Relaxed point defects in Be2GeSiN4 (I-4)

Each is one defect in a periodic cell, named by the atoms that it adds and removes. Nearby atoms may have rearranged, and its site needn't be the most stable one. Unless it was free, the lattice is the bulk crystal's, which may come from another functional.

One Be vacancy (Be23Ge12N48Si12, charge -2), loosely relaxed in HSE06:
95
Lattice="-6.1724 -6.1724 -4.1333 6.1724 -6.1724 -4.1333 4.1149 -4.1149 8.2666" pbc="T T T"
N 3.035 -9.283 -5.217
N 1.216 -11.367 -5.104
N -1.219 -9.208 -5.106
Ge 0.021 -12.321 -4.165
Ge -0.021 -8.259 -4.166
Be -2.06 -10.271 -4.141
Be 2.058 -10.305 -4.141
Ge -4.106 -8.216 -4.13
Ge 4.104 -8.218 -4.141
Be -2.068 -6.17 -4.131
Be 2.054 -6.185 -4.136
Be 6.157 -6.171 -4.124
N 5.09 -5.333 -3.16
N -1.059 -11.268 -3.057
N 1.05 -9.32 -3.059
N 5.175 -9.299 -3.066
N -1.049 -7.136 -3.053
N -3.057 -5.199 -3.057
N 1.057 -5.198 -3.056
N 3.081 -11.26 -3.036
N 3.02 -7.181 -3.046
N -5.165 -7.147 -3.049
Be 2.06 -12.356 -2.064
Si 0 -10.295 -2.078
Si 4.127 -10.274 -2.069
Be -2.045 -8.231 -2.07
Be 2.042 -8.243 -2.076
Be 6.173 -8.215 -2.066
Si -0.003 -6.175 -2.069
Si 4.116 -6.177 -2.091
Be -2.068 -4.116 -2.067
Be 2.07 -4.114 -2.069
Si -4.113 -6.168 -2.043
N 3.14 -13.343 -1.074
N 0.973 -11.347 -1.077
N 5.102 -11.318 -1.09
N -0.965 -9.239 -1.075
N 3.14 -9.231 -1.074
N -3.104 -7.261 -1.083
N 0.966 -7.23 -1.07
N 5.084 -7.231 -1.074
N -0.97 -5.112 -1.07
N 3.136 -5.123 -1.082
N 0.981 -3.114 -1.076
Ge 2.084 -14.424 0.029
Be 4.134 -12.341 0.006
Ge -2.059 -10.284 0
Ge 2.058 -10.294 0.002
Ge 6.181 -10.292 0.013
Be -4.11 -8.222 0.002
Be -0.001 -8.23 0.001
Be 4.123 -8.225 -0.004
Ge -2.062 -6.174 0.002
Ge 2.062 -6.172 -0.006
Be 0 -4.109 -0.001
N 5.196 -13.184 0.97
N 0.999 -13.314 1.073
N 3.107 -11.368 1.079
N 7.27 -11.34 1.088
N -3.104 -9.195 1.078
N 0.999 -9.199 1.069
N 5.11 -9.205 1.076
N -0.996 -7.256 1.08
N 3.116 -7.259 1.072
N 7.224 -7.265 1.082
N 1.002 -5.088 1.075
N 3.097 -3.142 1.092
Si 6.17 -12.345 2.043
Si 2.055 -12.348 2.089
Be -0.012 -10.273 2.076
Be 4.116 -10.301 2.066
Be 8.236 -10.275 2.074
Si -2.055 -8.223 2.08
Si 2.056 -8.23 2.066
Si 6.177 -8.232 2.065
Be 0.006 -6.174 2.073
Be 4.122 -6.171 2.057
Si 2.05 -4.109 2.071
N 1.05 -11.25 3.044
N 5.2 -11.29 3.056
N -1.085 -9.28 3.059
N 3.032 -9.29 3.053
N 7.134 -9.282 3.056
N 1.097 -7.179 3.05
N 5.195 -7.174 3.056
N 3.031 -5.17 3.055
N 1.083 -3.056 3.065
Ge 4.117 -8.238 4.127
Be 2.055 -6.172 4.134
Be 6.181 -6.181 4.133
Ge -0.028 -8.208 4.166
N 3.063 -7.154 5.202
N 5.169 -5.203 5.202
Si 4.117 -6.181 6.196
N 3.147 -5.133 7.172

One Be vacancy (Be23Ge12N48Si12, atomic moments summing to 1.4 μB), relaxed in HSE06:
95
Lattice="-6.1724 -6.1724 -4.1333 6.1724 -6.1724 -4.1333 4.1149 -4.1149 8.2666" pbc="T T T"
N 1.186 -11.341 -5.155
N 3.041 -9.284 -5.204
N -1.187 -9.233 -5.157
Ge 0.025 -12.31 -4.155
Ge -0.025 -8.265 -4.155
Be -6.134 -6.208 -4.152
Be -2.053 -10.276 -4.141
Be 2.051 -10.3 -4.141
Ge -4.101 -8.228 -4.13
Ge 4.125 -8.235 -4.123
Be -2.05 -6.182 -4.134
Be 2.046 -6.171 -4.125
N 5.046 -5.368 -3.208
N -1.057 -11.261 -3.062
N 1.054 -9.32 -3.062
N 5.179 -9.312 -3.052
N 3.045 -7.16 -3.059
N -5.163 -7.149 -3.055
N -1.05 -7.147 -3.057
N 1.057 -5.198 -3.055
N 3.071 -11.262 -3.044
N -3.041 -5.206 -3.05
Be 2.051 -12.339 -2.075
Si -0.003 -10.291 -2.073
Si 4.116 -10.283 -2.065
Be -2.046 -8.235 -2.066
Be 2.035 -8.247 -2.064
Be 6.181 -8.224 -2.063
Si -0.004 -6.178 -2.069
Be -2.049 -4.118 -2.062
Be 2.052 -4.116 -2.063
Si -4.105 -6.181 -2.046
Si 4.073 -6.217 -2.018
N 3.14 -13.339 -1.067
N 0.972 -11.346 -1.076
N 5.098 -11.333 -1.074
N -0.968 -9.235 -1.072
N 3.14 -9.228 -1.073
N -3.111 -7.258 -1.077
N 0.971 -7.231 -1.07
N 5.094 -7.23 -1.064
N -0.969 -5.115 -1.069
N 3.132 -5.122 -1.07
N 0.978 -3.115 -1.071
Ge 2.021 -14.361 -0.014
Be 4.08 -12.307 -0.021
Ge -2.058 -10.284 -0.001
Ge 2.048 -10.285 -0.001
Ge 6.177 -10.277 0.004
Be -4.109 -8.223 0.004
Be -0.003 -8.231 0.002
Be 4.117 -8.23 0.006
Ge -2.059 -6.175 0.001
Ge 2.045 -6.173 0.012
Be 0.002 -4.116 0.002
N 5.243 -13.15 0.925
N 0.985 -13.31 1.079
N 3.105 -11.367 1.073
N 7.247 -11.357 1.075
N -3.11 -9.199 1.085
N 0.997 -9.198 1.075
N 5.11 -9.207 1.078
N -0.999 -7.256 1.085
N 3.116 -7.254 1.074
N 7.227 -7.257 1.078
N 0.995 -5.088 1.084
N 3.107 -3.144 1.088
Si 2.049 -12.337 2.083
Si 6.217 -12.3 2.113
Be -0.003 -10.287 2.064
Be 4.112 -10.292 2.066
Be 8.244 -10.271 2.076
Si -2.056 -8.225 2.073
Si 2.066 -8.234 2.061
Si 6.165 -8.22 2.056
Be 0.001 -6.174 2.071
Be 4.119 -6.167 2.06
Si 2.055 -4.111 2.071
N 1.058 -11.257 3.05
N 5.195 -11.289 3.067
N -1.086 -9.286 3.066
N 3.034 -9.29 3.057
N 7.135 -9.285 3.057
N 1.095 -7.177 3.057
N 5.196 -7.171 3.059
N 3.03 -5.17 3.059
N 1.085 -3.053 3.066
Ge 0.038 -8.273 4.121
Ge 4.117 -8.233 4.132
Be 2.068 -6.173 4.133
Be 6.163 -6.166 4.129
N 3.06 -7.148 5.208
N 5.168 -5.196 5.207
Si 4.123 -6.18 6.196
N 3.141 -5.124 7.186

One Be vacancy (Be23Ge12N48Si12, charge +4), loosely relaxed in HSE06:
95
Lattice="-6.1724 -6.1724 -4.1333 6.1724 -6.1724 -4.1333 4.1149 -4.1149 8.2666" pbc="T T T"
N -0.826 -11.27 -7.109
N 0.108 -10.36 -6.238
N 1.005 -11.228 -5.38
N 3.037 -9.287 -5.177
Be 2.091 -10.25 -4.135
Ge 4.151 -8.221 -4.122
Ge 0.187 -8.049 -3.944
N 1.061 -13.394 -3.076
N 3.031 -11.251 -3.08
N -1.05 -11.242 -3.07
N 1.066 -9.338 -3.075
N 5.18 -9.319 -3.05
N -5.163 -7.172 -3.091
N 3.128 -7.066 -3.06
N -3.028 -5.212 -3.077
N 1.063 -5.201 -3.055
N -1.071 -7.14 -3.037
Be 2.051 -12.326 -2.09
Si 4.118 -10.297 -2.08
Be 6.18 -8.254 -2.061
Si -4.087 -6.208 -2.148
Be -2.04 -4.11 -2.065
Si -0.024 -10.277 -2.05
Be -2.076 -8.244 -2.041
Be 2.131 -8.159 -2.025
Si 0.005 -6.126 -2.025
Si 4.16 -6.145 -2.002
Be 2.042 -4.124 -2.043
N 3.149 -13.336 -1.095
N 5.061 -11.37 -1.058
N 0.97 -11.331 -1.084
N -0.986 -9.221 -1.074
N 3.167 -9.199 -1.097
N -3.18 -7.207 -1.075
N 0.988 -7.224 -1.09
N 5.11 -7.228 -1.068
N -0.988 -5.104 -1.064
N 0.973 -3.131 -1.09
N 3.172 -5.085 -1.035
Be 4.055 -12.345 -0.05
Ge 2.047 -10.214 -0.066
Ge 2.106 -14.372 -0.013
Ge 6.147 -10.3 0.009
Be -0.017 -8.221 -0.003
Be 4.13 -8.224 0.021
Be 8.212 -8.233 -0.005
Ge -2.07 -6.17 -0.002
Ge 2.037 -6.184 0.027
Ge 6.156 -6.166 -0.004
Be -0.005 -4.117 0.011
Ge 2.046 -2.116 -0.001
Be 3.913 -4.329 0.253
N 3.111 -11.361 1.043
N 1.019 -13.358 1.092
N 7.162 -11.437 1.074
N 1 -9.204 1.073
N 5.122 -9.202 1.095
N -1.009 -7.257 1.06
N 3.114 -7.259 1.081
N 0.984 -5.094 1.083
N 3.109 -3.162 1.101
N 5.037 -13.538 1.176
Si 1.83 -12.105 1.836
Be -0.054 -10.244 2.009
Si -2.066 -8.235 2.033
Si 6.169 -12.399 2.102
Be 8.231 -10.3 2.071
Be 4.101 -10.244 2.06
Si 2.057 -8.229 2.073
Si 6.183 -8.214 2.065
Be -0.021 -6.184 2.067
Be 4.087 -6.204 2.101
Si 2.02 -4.136 2.106
N 5.166 -11.308 3.02
N -1.089 -9.303 3.026
N 1.114 -11.317 3.108
N 3.036 -9.288 3.06
N 7.18 -9.272 3.078
N 1.063 -7.178 3.065
N 5.201 -7.169 3.059
N 3.02 -5.19 3.068
N 1.065 -3.067 3.077
Be -1.986 -10.323 4.085
Be 2.091 -10.272 4.129
Ge 0.029 -8.299 4.089
Ge 4.113 -8.221 4.138
Be 2.043 -6.194 4.144
Be 6.12 -6.144 4.075
Ge 4.095 -4.117 4.131
Be 6.231 -10.214 4.174
N 3.054 -7.145 5.214
N 5.183 -5.201 5.197
N 3.033 -3.04 5.203
Si 4.116 -6.174 6.194
N 3.152 -5.102 7.195

One Be vacancy (Be23Ge12N48Si12, charge +1, atomic moments summing to 2.1 μB), relaxed in HSE06:
95
Lattice="-6.1724 -6.1724 -4.1333 6.1724 -6.1724 -4.1333 4.1149 -4.1149 8.2666" pbc="T T T"
N 3.035 -9.282 -5.202
N 1.215 -11.377 -5.094
N -1.214 -9.197 -5.094
Be 2.08 -10.259 -4.111
Ge 0.025 -8.213 -4.114
Ge 4.127 -8.226 -4.129
Be 2.057 -6.164 -4.124
N 5.087 -5.326 -3.169
N -1.064 -11.261 -3.057
N 3.065 -11.261 -3.052
N 1.06 -9.316 -3.055
N 5.178 -9.309 -3.057
N 3.05 -7.153 -3.059
N -5.167 -7.147 -3.064
N -1.057 -7.14 -3.054
N -3.051 -5.198 -3.06
N 1.058 -5.199 -3.057
Be 2.055 -12.341 -2.071
Si -0.004 -10.29 -2.065
Si 4.119 -10.279 -2.067
Be -2.046 -8.239 -2.068
Be 2.05 -8.235 -2.054
Be 6.179 -8.232 -2.066
Si -4.081 -6.206 -2.095
Si 0.002 -6.167 -2.06
Be -2.051 -4.112 -2.065
Be 2.053 -4.12 -2.066
Si 4.085 -6.199 -2.035
N 3.143 -13.34 -1.078
N 0.972 -11.347 -1.081
N 5.095 -11.336 -1.082
N -0.973 -9.232 -1.076
N 3.142 -9.226 -1.076
N -3.129 -7.239 -1.07
N 0.972 -7.23 -1.074
N 5.091 -7.235 -1.073
N -0.974 -5.111 -1.073
N 3.137 -5.119 -1.067
N 0.974 -3.118 -1.078
Ge 2.045 -14.379 -0.018
Be 4.09 -12.321 -0.025
Ge 2.05 -10.28 -0.011
Ge 6.174 -10.282 -0.001
Be -0.002 -8.23 0
Be 4.111 -8.237 0.007
Ge -2.05 -6.171 0.004
Ge 2.047 -6.177 0.01
Ge 6.148 -6.189 0.019
Be 0.002 -4.114 0.001
Be 4.092 -4.145 0.023
Ge 2.058 -2.068 -0.006
N 5.207 -13.186 0.959
N 0.995 -13.32 1.071
N 3.11 -11.369 1.066
N 7.241 -11.362 1.071
N -3.113 -9.201 1.077
N 0.999 -9.203 1.073
N 5.112 -9.207 1.076
N -0.996 -7.256 1.077
N 3.116 -7.259 1.074
N 7.229 -7.262 1.079
N 0.997 -5.087 1.077
N 3.11 -3.14 1.082
Si 2.027 -12.312 2.033
Si 6.208 -12.312 2.096
Be -0.008 -10.282 2.052
Be 4.111 -10.285 2.063
Be 8.243 -10.275 2.07
Si -2.056 -8.227 2.062
Si 2.062 -8.235 2.062
Si 6.165 -8.233 2.068
Be 0.002 -6.172 2.066
Be 4.107 -6.177 2.073
Si 2.053 -4.118 2.073
N 1.075 -11.278 3.059
N 5.199 -11.283 3.061
N -1.085 -9.289 3.055
N 3.033 -9.292 3.056
N 7.143 -9.29 3.055
N 1.092 -7.173 3.053
N 5.195 -7.175 3.058
N 3.03 -5.173 3.059
N 1.086 -3.053 3.06
Be -2.029 -10.305 4.112
Be 2.067 -10.288 4.126
Ge 0.019 -8.253 4.113
Ge 4.113 -8.233 4.133
Be 2.063 -6.174 4.131
Be 6.162 -6.17 4.122
Ge 4.113 -4.115 4.132
Be 2.059 -2.06 4.136
N 3.056 -7.149 5.207
N 5.173 -5.2 5.203
Si 4.119 -6.178 6.191
N 3.143 -5.119 7.182

One Be vacancy (Be23Ge12N48Si12, charge +3, atomic moments summing to 0.6 μB), loosely relaxed in HSE06:
95
Lattice="-6.1724 -6.1724 -4.1333 6.1724 -6.1724 -4.1333 4.1149 -4.1149 8.2666" pbc="T T T"
N -0.819 -11.279 -7.116
N 0.118 -10.387 -6.258
N 0.999 -11.235 -5.387
N 3.039 -9.288 -5.18
Be 2.071 -10.224 -4.122
Ge -0.054 -8.193 -4.147
Ge 4.146 -8.222 -4.121
Be 2.077 -6.14 -4.105
N 1.061 -13.389 -3.077
N -1.055 -11.245 -3.064
N 3.029 -11.244 -3.082
N 1.019 -9.303 -3.112
N 5.18 -9.322 -3.052
N -5.164 -7.172 -3.09
N 3.128 -7.069 -3.062
N -3.035 -5.2 -3.069
N 1.072 -5.196 -3.053
N -1.083 -7.136 -3.044
Be 2.049 -12.317 -2.087
Si -0.011 -10.26 -2.063
Si 4.109 -10.29 -2.075
Be 6.18 -8.256 -2.064
Be -2.067 -8.226 -2.051
Be 2.072 -8.18 -2.071
Si -4.086 -6.207 -2.146
Si 0.005 -6.16 -2.063
Be -2.038 -4.11 -2.062
Si 4.155 -6.152 -2.007
Be 2.056 -4.117 -2.046
N 3.148 -13.332 -1.09
N 5.064 -11.365 -1.059
N 0.973 -11.324 -1.084
N -0.986 -9.218 -1.074
N 3.147 -9.206 -1.095
N -3.182 -7.202 -1.07
N 0.984 -7.23 -1.09
N 5.109 -7.232 -1.069
N -0.975 -5.114 -1.078
N 0.976 -3.126 -1.088
N 3.176 -5.089 -1.037
Ge 2.098 -14.361 0.002
Be -0.018 -12.306 -0.023
Be 4.055 -12.336 -0.042
Ge 6.15 -10.297 0.011
Ge 2.051 -10.24 -0.034
Be -0.011 -8.222 -0.004
Be 4.12 -8.228 0.016
Be 8.214 -8.229 -0.004
Ge -2.065 -6.16 -0.008
Ge 2.037 -6.189 0.017
Ge 6.15 -6.163 -0.003
Be -0.002 -4.123 0
Ge 2.054 -2.099 -0.011
Be 3.935 -4.301 0.231
N 1.066 -13.331 1.138
N 3.138 -11.352 1.057
N 7.161 -11.436 1.078
N 1.001 -9.2 1.076
N 5.129 -9.191 1.093
N -1.012 -7.251 1.062
N 3.116 -7.257 1.083
N 0.989 -5.095 1.079
N 3.107 -3.155 1.095
N 5.036 -13.544 1.181
Si 1.993 -12.187 1.998
Be -0.023 -10.269 2.026
Si -2.066 -8.231 2.037
Si 6.158 -12.381 2.123
Be 4.128 -10.251 2.069
Be 8.232 -10.294 2.077
Si 2.06 -8.231 2.075
Si 6.189 -8.209 2.073
Be -0.019 -6.18 2.064
Be 4.095 -6.196 2.102
Si 2.027 -4.134 2.099
N -1.09 -9.298 3.028
N 1.084 -11.273 3.091
N 5.173 -11.299 3.05
N 3.04 -9.283 3.064
N 7.181 -9.268 3.084
N 1.065 -7.174 3.065
N 5.214 -7.163 3.073
N 3.021 -5.185 3.069
N 1.068 -3.067 3.075
Be -1.987 -10.321 4.083
Be 2.081 -10.269 4.144
Ge 0.027 -8.293 4.09
Ge 4.121 -8.222 4.144
Be 2.044 -6.191 4.147
Ge 4.104 -4.115 4.132
N 3.055 -7.143 5.215
N 5.182 -5.198 5.202
N 3.035 -3.038 5.203
Si 4.119 -6.172 6.193
N 3.153 -5.103 7.197

One Si vacancy (Be24Ge12N48Si11, charge -4), loosely relaxed in r2SCAN:
95
Lattice="-6.1724 -6.1724 -4.1333 6.1724 -6.1724 -4.1333 4.1149 -4.1149 8.2666" pbc="T T T"
N -0.977 -11.359 -7.189
Be -0.001 -10.277 -6.17
N 3.078 -9.287 -5.265
N 1.069 -11.266 -5.203
N -1.074 -9.29 -5.193
Be 2.055 -14.392 -4.12
Be 2.045 -10.257 -4.097
Ge 4.102 -8.229 -4.134
Be -2.048 -6.197 -4.13
Ge -0.051 -12.249 -4.036
Ge 0.056 -8.324 -4.04
N 3.079 -11.27 -3.061
N 5.171 -9.324 -3.062
N 1.266 -9.226 -3.141
N -5.18 -7.136 -3.06
N -1.058 -7.14 -3.071
N 3.093 -7.102 -3.077
N -3.064 -5.208 -3.053
N 1.049 -5.205 -3.064
Si 4.096 -10.289 -2.063
Be 2.036 -8.271 -2.098
Be 6.161 -8.212 -2.053
Si 0.002 -6.2 -2.074
Si 4.139 -6.168 -2.061
Be -2.049 -4.115 -2.075
Be 2.062 -4.133 -2.069
Be 2.021 -12.32 -2.035
Be -2.022 -8.254 -2.037
Si -4.145 -6.155 -2.039
N 3.189 -13.376 -1.057
N 5.093 -11.338 -1.068
N 3.152 -9.238 -1.065
N -3.182 -7.201 -1.067
N 0.98 -7.22 -1.076
N 5.105 -7.237 -1.092
N -0.968 -5.128 -1.082
N 3.111 -5.118 -1.116
N 0.957 -3.113 -1.081
N 1.059 -11.551 -0.995
N -1.065 -9.03 -0.999
Ge 1.967 -10.346 -0.092
Ge -1.964 -10.238 -0.095
Be 4.115 -16.456 0.001
Ge 2.06 -14.382 0.009
Be 0.038 -12.334 -0.029
Be 4.103 -12.336 0.013
Ge 6.172 -10.272 0.005
Be -0.03 -8.254 -0.041
Be 4.109 -8.233 -0.013
Ge -2.056 -6.194 0.008
Ge 2.074 -6.183 -0.008
Be -0.004 -4.123 -0.003
Be 4.132 -4.147 0.034
Ge 2.055 -2.058 0.002
N 4.911 -5.176 0.999
N 5.123 -13.313 1.079
N 3.125 -11.363 1.095
N 7.234 -11.367 1.07
N -3.12 -9.217 1.092
N 0.978 -9.23 1.069
N 5.115 -9.193 1.08
N 3.082 -7.304 1.07
N 7.228 -7.262 1.065
N -0.988 -7.23 1.125
N 1.007 -5.087 1.077
N 3.093 -3.135 1.074
Be 0.003 -10.304 2.04
Si 2.036 -8.268 2.04
Be 4.135 -6.139 2.033
Si 2.086 -12.347 2.08
Si 6.171 -12.332 2.077
Be 4.108 -10.314 2.066
Be 8.248 -10.269 2.056
Si -2.053 -8.25 2.061
Si 6.176 -8.207 2.061
Be -0.004 -6.169 2.074
Si 2.073 -4.117 2.072
N 5.196 -11.275 3.042
N 1.083 -11.292 3.059
N -1.069 -9.308 3.057
N 3.01 -9.299 3.058
N 7.146 -9.273 3.058
N 1.09 -7.182 3.054
N 5.19 -7.191 3.06
N 3.019 -5.172 3.07
N 1.085 -3.054 3.052
Be 6.17 -10.295 4.122
Ge -0.001 -8.232 4.135
Ge 4.113 -8.241 4.116
Be 2.072 -6.159 4.125
N 3.061 -7.149 5.198
N 5.173 -5.202 5.201
N 7.175 -7.179 5.267
Si 4.118 -6.158 6.177
N 3.148 -5.114 7.188

One Si vacancy (Be24Ge12N48Si11, charge -2, atomic moments summing to 1.4 μB), loosely relaxed in r2SCAN:
95
Lattice="-6.1724 -6.1724 -4.1333 6.1724 -6.1724 -4.1333 4.1149 -4.1149 8.2666" pbc="T T T"
Be -0.002 -10.28 -6.177
N 1.073 -11.272 -5.196
N -1.082 -9.287 -5.193
N 3.053 -9.284 -5.226
Ge 0.005 -12.324 -4.086
Be -2.054 -10.273 -4.108
Be 2.057 -10.303 -4.105
Ge -0.002 -8.251 -4.09
Ge 4.122 -8.226 -4.134
Be -2.058 -6.179 -4.132
Be 2.061 -6.174 -4.134
N 1.254 -9.19 -3.162
N 3.069 -11.269 -3.057
N 5.174 -9.319 -3.054
N -5.18 -7.136 -3.053
N -1.067 -7.126 -3.065
N 3.079 -7.124 -3.064
N -3.063 -5.198 -3.05
N 1.055 -5.203 -3.057
N 5.185 -5.197 -3.049
Si 4.102 -10.29 -2.061
Be 2.053 -8.241 -2.054
Be 6.17 -8.223 -2.054
Si -4.129 -6.16 -2.052
Si 0 -6.181 -2.066
Si 4.131 -6.171 -2.056
Be -2.051 -4.116 -2.066
Be 2.063 -4.118 -2.066
Be 2.035 -12.338 -2.038
Be -2.033 -8.241 -2.039
N 3.181 -13.374 -1.063
N 5.088 -11.342 -1.07
N 3.142 -9.236 -1.067
N -3.177 -7.205 -1.065
N 0.981 -7.222 -1.081
N 5.101 -7.239 -1.075
N -0.97 -5.119 -1.074
N 3.131 -5.121 -1.085
N 0.962 -3.109 -1.079
N 1.049 -11.53 -1.031
N -1.047 -9.053 -1.038
Ge 1.979 -10.339 -0.076
Ge -1.974 -10.242 -0.081
Ge 2.063 -14.39 0.005
Be 0.026 -12.329 -0.044
Be 4.102 -12.341 0.008
Ge 6.173 -10.283 0.003
Be -0.025 -8.257 -0.05
Be -4.106 -8.234 0.011
Be 4.105 -8.244 0
Ge -2.055 -6.192 0.009
Ge 2.058 -6.18 0.003
Be -0.002 -4.115 0
Ge 2.053 -2.053 0.002
N 4.92 -5.213 0.973
N 5.118 -13.315 1.085
N 3.117 -11.367 1.084
N 7.232 -11.373 1.077
N -3.11 -9.219 1.082
N 0.987 -9.221 1.061
N 5.114 -9.204 1.082
N 3.098 -7.286 1.071
N 7.236 -7.279 1.073
N -0.987 -7.239 1.108
N 1.001 -5.084 1.079
N 3.101 -3.133 1.075
Be 0.004 -10.297 2.042
Si 2.04 -8.257 2.048
Si 2.066 -12.342 2.065
Si 6.17 -12.339 2.075
Be 4.101 -10.302 2.061
Be 8.25 -10.277 2.054
Si -2.049 -8.249 2.058
Si 6.174 -8.227 2.07
Be -0.007 -6.173 2.071
Be 4.119 -6.168 2.075
Si 2.07 -4.116 2.072
N 1.084 -11.288 3.059
N 5.195 -11.281 3.058
N -1.071 -9.304 3.057
N 3.015 -9.296 3.059
N 7.148 -9.286 3.062
N 1.089 -7.177 3.055
N 5.188 -7.189 3.055
N 3.03 -5.172 3.065
N 1.087 -3.058 3.057
Be -2.053 -10.283 4.135
Ge -0.002 -8.229 4.132
Ge 4.11 -8.236 4.127
Be 2.071 -6.161 4.129
N 7.173 -7.174 5.248
N 3.057 -7.145 5.207
N 5.18 -5.198 5.191
Si 4.124 -6.156 6.177
N 3.152 -5.111 7.188

One Si vacancy (Be24Ge12N48Si11), loosely relaxed in r2SCAN:
95
Lattice="-6.1724 -6.1724 -4.1333 6.1724 -6.1724 -4.1333 4.1149 -4.1149 8.2666" pbc="T T T"
Be -0.006 -10.323 -6.201
N 1.033 -11.302 -5.175
N -1.103 -9.307 -5.223
N 2.988 -9.316 -5.191
Be 2.047 -6.199 -4.151
Be 1.996 -10.35 -4.094
Ge -0.02 -8.303 -4.079
Ge 4.101 -8.255 -4.144
Be -2.071 -6.187 -4.124
N 3.048 -11.272 -3.068
N 5.17 -9.339 -3.077
N -1.061 -7.156 -3.058
N 3.031 -7.17 -3.078
N 1.057 -5.211 -3.073
N 5.158 -5.217 -3.08
N -3.085 -5.22 -3.044
N 0.999 -9.375 -2.886
Be 1.987 -12.314 -2.142
Si 4.111 -10.301 -2.082
Be -2.011 -8.261 -2.099
Be 6.16 -8.232 -2.06
Si 0.001 -6.18 -2.072
Si 4.118 -6.218 -2.09
Be -2.083 -4.138 -2.062
Be 2.042 -4.112 -2.106
N 0.084 -10.198 -1.98
Be 2.053 -8.243 -2.036
Si -4.163 -6.185 -2.029
N 0.884 -11.173 -1.162
N 3.112 -13.34 -1.113
N 5.082 -11.364 -1.093
N -0.815 -9.254 -1.116
N 3.156 -9.234 -1.085
N -3.136 -7.261 -1.091
N 5.076 -7.27 -1.117
N 0.983 -7.224 -1.077
N -0.975 -5.124 -1.087
N 3.129 -5.128 -1.119
N 0.977 -3.123 -1.089
Be 4.036 -4.089 -0.154
Be -0.038 -12.298 -0.06
Ge -1.99 -10.298 -0.063
Be 4.099 -12.356 -0.025
Ge 2.048 -10.259 -0.019
Ge 6.168 -10.306 -0.013
Be 0.041 -8.232 -0.007
Be 4.131 -8.246 -0.034
Be 8.198 -8.215 -0.021
Ge -2.066 -6.185 -0.015
Ge 2.063 -6.175 -0.009
Be -0.005 -4.124 -0.011
Ge 2.058 -2.063 0
Be -0.011 -0.015 -0.011
Ge 5.928 -6.038 0.12
N 0.99 -13.293 1.022
N 3.102 -11.377 1.049
N -3.095 -9.22 1.017
N 7.181 -7.228 1.046
N 3.158 -3.194 1.045
N 5.09 -13.331 1.063
N 7.22 -11.4 1.071
N 0.996 -9.204 1.087
N 5.106 -9.229 1.071
N -0.997 -7.273 1.053
N 3.105 -7.285 1.066
N 1.003 -5.097 1.066
N 0.991 -0.992 1.073
Si 2.049 -12.341 2.039
Be 8.23 -10.309 2.037
Si -2.07 -8.237 2.038
Si 6.174 -8.23 2.029
Si 2.07 -4.136 2.049
Si 6.149 -12.374 2.068
Be -0.009 -10.291 2.061
Be 4.105 -10.311 2.067
Si 2.047 -8.248 2.073
Be 4.036 -6.317 2.111
Be -0.004 -6.185 2.056
N -1.102 -9.294 3.044
N 7.133 -9.303 3.028
N 5.185 -7.174 3.032
N 3.079 -5.196 3.007
N 1.097 -3.086 3.041
N 1.083 -11.295 3.05
N 5.172 -11.343 3.084
N 3.022 -9.304 3.06
N 1.083 -7.181 3.058
Ge -0.015 -8.246 4.134
Ge 4.109 -8.245 4.131
Ge 8.22 -8.243 4.105
Be 2.052 -6.193 4.137
N 3.049 -7.157 5.206
N 5.173 -5.211 5.198
Si 4.11 -6.179 6.19
N 3.132 -5.129 7.177

One Si vacancy (Be24Ge12N48Si11, charge +2), loosely relaxed in r2SCAN:
95
Lattice="-6.1724 -6.1724 -4.1333 6.1724 -6.1724 -4.1333 4.1149 -4.1149 8.2666" pbc="T T T"
Be -0.02 -10.295 -6.222
N 1.075 -11.277 -5.19
N -1.116 -9.3 -5.221
N 2.996 -9.306 -5.177
Ge 0.022 -12.352 -4.137
Be 2.051 -10.329 -4.093
Ge -0.033 -8.29 -4.083
Ge 4.107 -8.237 -4.137
Be -2.07 -6.184 -4.134
Be 2.046 -6.198 -4.138
N 3.064 -11.272 -3.066
N 5.176 -9.31 -3.056
N -1.064 -7.153 -3.056
N 3.039 -7.163 -3.05
N -3.073 -5.207 -3.052
N 1.06 -5.211 -3.064
N 5.157 -5.206 -3.067
N -5.189 -7.149 -3.047
N 0.982 -9.422 -2.904
Be 2.047 -12.317 -2.115
Si 4.124 -10.296 -2.076
Be -2.02 -8.259 -2.135
Be 6.189 -8.25 -2.073
Si -4.112 -6.19 -2.065
Si -0.001 -6.178 -2.068
Si 4.101 -6.173 -2.082
Be -2.077 -4.128 -2.056
Be 2.021 -4.093 -2.11
N 0.125 -10.232 -2.019
Be 2.067 -8.232 -2.022
N 0.884 -11.189 -1.203
N -0.807 -9.354 -1.214
N 3.122 -13.344 -1.117
N 5.084 -11.364 -1.091
N 3.157 -9.225 -1.083
N -3.125 -7.264 -1.095
N 0.982 -7.235 -1.08
N -0.973 -5.118 -1.085
N 3.13 -5.117 -1.081
N 0.966 -3.116 -1.089
N 5.057 -7.213 -1.043
Be 3.905 -3.946 -0.224
Ge -1.992 -10.325 -0.067
Be 4.104 -12.357 -0.027
Ge 2.05 -10.257 -0.026
Ge 6.167 -10.313 -0.007
Be 0.053 -8.241 -0.022
Be 4.113 -8.247 0.011
Ge -2.048 -6.186 -0.015
Ge 2.043 -6.173 0.005
Be -0.008 -4.116 -0.011
Ge 2.03 -2.037 -0.015
N 0.985 -13.292 1.019
N 3.095 -11.375 1.036
N -3.083 -9.226 1.003
N -0.99 -7.293 1.034
N 3.128 -3.171 1.04
N 5.086 -13.329 1.073
N 7.214 -11.398 1.079
N 0.986 -9.211 1.066
N 5.104 -9.225 1.073
N 3.099 -7.278 1.08
N 7.21 -7.242 1.093
N 0.987 -5.093 1.068
Si 2.035 -12.326 2.026
Be 8.229 -10.313 2.038
Si -2.06 -8.245 2.033
Si 2.051 -4.132 2.045
Si 6.149 -12.373 2.077
Be -0.018 -10.292 2.058
Be 4.099 -10.311 2.07
Si 2.026 -8.261 2.078
Si 6.152 -8.254 2.061
Be -0.006 -6.189 2.056
Be 3.911 -6.392 2.244
N 1.076 -11.286 3.047
N -1.103 -9.298 3.046
N 7.134 -9.305 3.037
N 5.166 -7.172 3.036
N 3.051 -5.194 3.014
N 1.091 -3.074 3.048
N 5.17 -11.343 3.095
N 3.018 -9.308 3.056
N 1.073 -7.185 3.057
Be 10.269 -10.29 4.12
Ge -0.024 -8.241 4.133
Ge 8.223 -8.236 4.103
Be 6.123 -6.141 4.083
Be 2.082 -2.088 4.087
Ge 4.091 -8.26 4.152
Be 2.025 -6.199 4.153
N 3.039 -7.153 5.208
N 5.174 -5.216 5.194
Si 4.098 -6.174 6.19
N 3.131 -5.118 7.18
